Relaxed structures from a DFT study of N2H4 adsorbed on bare Rh(111)

They can include metastable forms and reference structures, such as a clean host or a free molecule. Learned potentials proposed many of the starting structures, and made any amorphous part.

A slab (H4N2Rh64), relaxed in r2SCAN+rVV10 with the first 32 atoms held:
70
Lattice="10.7142 0 0 -5.3571 9.2788 0 0 0 23" pbc="T T F"
Rh 0 1.546 5
Rh 2.679 1.546 5
Rh 5.357 1.546 5
Rh 8.036 1.546 5
Rh -1.339 3.866 5
Rh 1.339 3.866 5
Rh 4.018 3.866 5
Rh 6.696 3.866 5
Rh -2.679 6.186 5
Rh 0 6.186 5
Rh 2.679 6.186 5
Rh 5.357 6.186 5
Rh -4.018 8.506 5
Rh -1.339 8.506 5
Rh 1.339 8.506 5
Rh 4.018 8.506 5
Rh 1.339 0.773 7.187
Rh 4.018 0.773 7.187
Rh 6.696 0.773 7.187
Rh 9.375 0.773 7.187
Rh 0 3.093 7.187
Rh 2.679 3.093 7.187
Rh 5.357 3.093 7.187
Rh 8.036 3.093 7.187
Rh -1.339 5.413 7.187
Rh 1.339 5.413 7.187
Rh 4.018 5.413 7.187
Rh 6.696 5.413 7.187
Rh -2.679 7.732 7.187
Rh 0 7.732 7.187
Rh 2.679 7.732 7.187
Rh 5.357 7.732 7.187
Rh 8.03 0 9.334
Rh 10.71 0.002 9.338
Rh -1.341 2.324 9.335
Rh 1.333 2.325 9.337
Rh 4.013 2.322 9.337
Rh 6.692 2.322 9.338
Rh -2.679 4.644 9.334
Rh 2.67 4.645 9.335
Rh 5.353 4.642 9.337
Rh -4.018 6.962 9.335
Rh 4.011 6.963 9.334
Rh -2.681 9.277 9.336
Rh -0.004 9.276 9.336
Rh -0.005 4.653 9.353
Rh -1.337 6.957 9.356
Rh 1.326 6.956 9.357
Rh -0.008 1.549 11.493
Rh 2.671 1.547 11.491
Rh 8.029 1.55 11.493
Rh 5.35 1.551 11.492
Rh -1.36 3.858 11.483
Rh 1.338 3.856 11.487
Rh 4.012 3.869 11.492
Rh 6.687 3.869 11.491
Rh -2.704 6.187 11.487
Rh 2.69 6.191 11.486
Rh 5.349 6.191 11.491
Rh -4.027 8.511 11.493
Rh -1.351 8.521 11.49
Rh 1.337 8.522 11.485
Rh 4.011 8.511 11.492
Rh -0.003 6.185 11.613
N 0.001 6.156 13.712
H -0.965 6.165 14.031
H 0.42 7.024 14.039
H 0.249 4.221 14.058
H 1.623 5.073 14.071
N 0.662 5.082 14.423

A slab (H4N2Rh64), relaxed in rev-vdW-DF2 with the first 32 atoms held:
70
Lattice="10.7806 0 0 -5.3903 9.3363 0 0 0 23.1426" pbc="T T F"
Rh 0 1.556 5.031
Rh 2.696 1.556 5.031
Rh 5.39 1.556 5.031
Rh 8.086 1.556 5.031
Rh -1.347 3.89 5.031
Rh 1.347 3.89 5.031
Rh 4.043 3.89 5.031
Rh 6.737 3.89 5.031
Rh -2.696 6.224 5.031
Rh 0 6.224 5.031
Rh 2.696 6.224 5.031
Rh 5.39 6.224 5.031
Rh -4.043 8.559 5.031
Rh -1.347 8.559 5.031
Rh 1.347 8.559 5.031
Rh 4.043 8.559 5.031
Rh 1.347 0.778 7.232
Rh 4.043 0.778 7.232
Rh 6.737 0.778 7.232
Rh 9.433 0.778 7.232
Rh 0 3.112 7.232
Rh 2.696 3.112 7.232
Rh 5.39 3.112 7.232
Rh 8.086 3.112 7.232
Rh -1.347 5.447 7.232
Rh 1.347 5.447 7.232
Rh 4.043 5.447 7.232
Rh 6.738 5.447 7.232
Rh -2.696 7.78 7.232
Rh 0 7.78 7.232
Rh 2.696 7.78 7.232
Rh 5.39 7.78 7.232
Rh 2.688 0.002 9.388
Rh 5.388 0.001 9.391
Rh 1.34 2.34 9.397
Rh 4.037 2.339 9.398
Rh 6.733 2.339 9.395
Rh 9.427 2.337 9.386
Rh -2.697 4.68 9.41
Rh -0.008 4.682 9.409
Rh 2.686 4.673 9.399
Rh 5.388 4.672 9.399
Rh -4.031 6.996 9.428
Rh -1.353 7.012 9.395
Rh 1.327 6.997 9.426
Rh 4.038 7.001 9.401
Rh 2.69 9.333 9.395
Rh 5.387 9.332 9.395
Rh -1.351 3.846 11.541
Rh -1.36 8.611 11.54
Rh -0.01 1.554 11.562
Rh 2.684 1.565 11.562
Rh 5.386 1.564 11.565
Rh 8.077 1.554 11.563
Rh 1.348 3.881 11.566
Rh 4.035 3.895 11.567
Rh 6.723 3.882 11.563
Rh -2.7 6.231 11.641
Rh -0.012 6.226 11.644
Rh 2.694 6.227 11.568
Rh 5.374 6.226 11.569
Rh -4.059 8.577 11.566
Rh 1.343 8.571 11.562
Rh 4.033 8.561 11.566
N -2.096 6.144 13.686
N -0.63 6.3 13.687
H -2.324 5.198 14.02
H -0.404 7.246 14.023
H -0.196 5.593 14.294
H -2.532 6.85 14.293

A slab (H4N2Rh64), relaxed in vdW-DF2 with the first 32 atoms held:
70
Lattice="11.1738 0 0 -5.5869 9.6768 0 0 0 23.9867" pbc="T T F"
Rh 0 1.612 5.214
Rh 2.794 1.612 5.214
Rh 5.587 1.612 5.214
Rh 8.381 1.612 5.214
Rh -1.396 4.032 5.214
Rh 1.396 4.032 5.214
Rh 4.19 4.032 5.214
Rh 6.983 4.032 5.214
Rh -2.794 6.451 5.214
Rh 0 6.451 5.214
Rh 2.794 6.451 5.214
Rh 5.587 6.451 5.214
Rh -4.19 8.871 5.214
Rh -1.396 8.871 5.214
Rh 1.396 8.871 5.214
Rh 4.19 8.871 5.214
Rh 1.396 0.806 7.495
Rh 4.19 0.806 7.495
Rh 6.983 0.806 7.495
Rh 9.777 0.806 7.495
Rh 0 3.226 7.495
Rh 2.794 3.226 7.495
Rh 5.587 3.226 7.495
Rh 8.381 3.226 7.495
Rh -1.396 5.645 7.495
Rh 1.396 5.645 7.495
Rh 4.19 5.645 7.495
Rh 6.983 5.645 7.495
Rh -2.794 8.064 7.495
Rh 0 8.064 7.495
Rh 2.794 8.064 7.495
Rh 5.587 8.064 7.495
Rh 2.786 0.002 9.724
Rh 5.585 0 9.728
Rh 1.389 2.425 9.734
Rh 4.185 2.425 9.736
Rh 6.979 2.424 9.732
Rh 9.772 2.422 9.722
Rh 2.785 4.843 9.736
Rh 5.586 4.842 9.736
Rh -1.402 7.267 9.735
Rh 4.187 7.256 9.738
Rh 2.789 9.672 9.73
Rh 5.584 9.67 9.732
Rh -2.794 4.85 9.75
Rh -0.007 4.855 9.75
Rh -4.17 7.247 9.779
Rh 1.371 7.248 9.773
Rh -0.009 1.609 11.981
Rh 2.782 1.622 11.982
Rh 5.584 1.622 11.985
Rh 8.372 1.609 11.982
Rh -1.398 3.976 11.952
Rh 1.398 4.019 11.985
Rh 4.184 4.038 11.987
Rh 6.969 4.02 11.981
Rh 2.795 6.453 11.99
Rh 5.568 6.452 11.99
Rh -4.208 8.893 11.986
Rh -1.41 8.934 11.952
Rh 1.396 8.885 11.979
Rh 4.181 8.873 11.985
Rh -2.809 6.465 12.075
Rh -0.006 6.455 12.077
N -2.151 6.334 14.221
N -0.664 6.555 14.222
H -2.317 5.371 14.518
H -0.499 7.516 14.526
H -0.217 5.913 14.881
H -2.598 6.971 14.884

A slab (H4N2Rh64), relaxed in RPBE with the first 32 atoms held:
70
Lattice="10.8985 0 0 -5.4492 9.4384 0 0 0 23.3956" pbc="T T F"
Rh 0 1.573 5.086
Rh 2.725 1.573 5.086
Rh 5.449 1.573 5.086
Rh 8.174 1.573 5.086
Rh -1.362 3.933 5.086
Rh 1.362 3.933 5.086
Rh 4.087 3.933 5.086
Rh 6.811 3.933 5.086
Rh -2.725 6.292 5.086
Rh 0 6.292 5.086
Rh 2.725 6.292 5.086
Rh 5.449 6.292 5.086
Rh -4.087 8.652 5.086
Rh -1.362 8.652 5.086
Rh 1.362 8.652 5.086
Rh 4.087 8.652 5.086
Rh 1.362 0.786 7.311
Rh 4.087 0.786 7.311
Rh 6.811 0.786 7.311
Rh 9.536 0.786 7.311
Rh 0 3.146 7.311
Rh 2.725 3.146 7.311
Rh 5.449 3.146 7.311
Rh 8.174 3.146 7.311
Rh -1.362 5.506 7.311
Rh 1.362 5.506 7.311
Rh 4.087 5.506 7.311
Rh 6.811 5.506 7.311
Rh -2.725 7.865 7.311
Rh 0 7.865 7.311
Rh 2.725 7.865 7.311
Rh 5.449 7.865 7.311
Rh 2.716 0.003 9.486
Rh 5.446 0.001 9.489
Rh 1.354 2.366 9.495
Rh 4.081 2.366 9.496
Rh 6.806 2.365 9.494
Rh 9.53 2.363 9.485
Rh -2.727 4.732 9.511
Rh -0.008 4.735 9.51
Rh 2.715 4.724 9.497
Rh 5.447 4.724 9.497
Rh -4.073 7.072 9.532
Rh -1.369 7.088 9.499
Rh 1.339 7.072 9.529
Rh 4.082 7.078 9.501
Rh 2.719 9.435 9.493
Rh 5.445 9.434 9.494
Rh -0.011 1.571 11.682
Rh 2.712 1.583 11.683
Rh 5.445 1.582 11.687
Rh 8.164 1.571 11.684
Rh -1.366 3.885 11.657
Rh 1.363 3.923 11.686
Rh 4.079 3.938 11.688
Rh 6.795 3.924 11.683
Rh 2.724 6.295 11.69
Rh 5.431 6.295 11.69
Rh -4.105 8.673 11.686
Rh -1.376 8.71 11.656
Rh 1.358 8.667 11.681
Rh 4.076 8.656 11.687
Rh -2.732 6.302 11.78
Rh -0.012 6.295 11.783
N -2.11 6.19 13.876
N -0.646 6.396 13.877
H -2.292 5.223 14.166
H -0.464 7.363 14.165
H -0.193 5.753 14.537
H -2.564 6.834 14.533
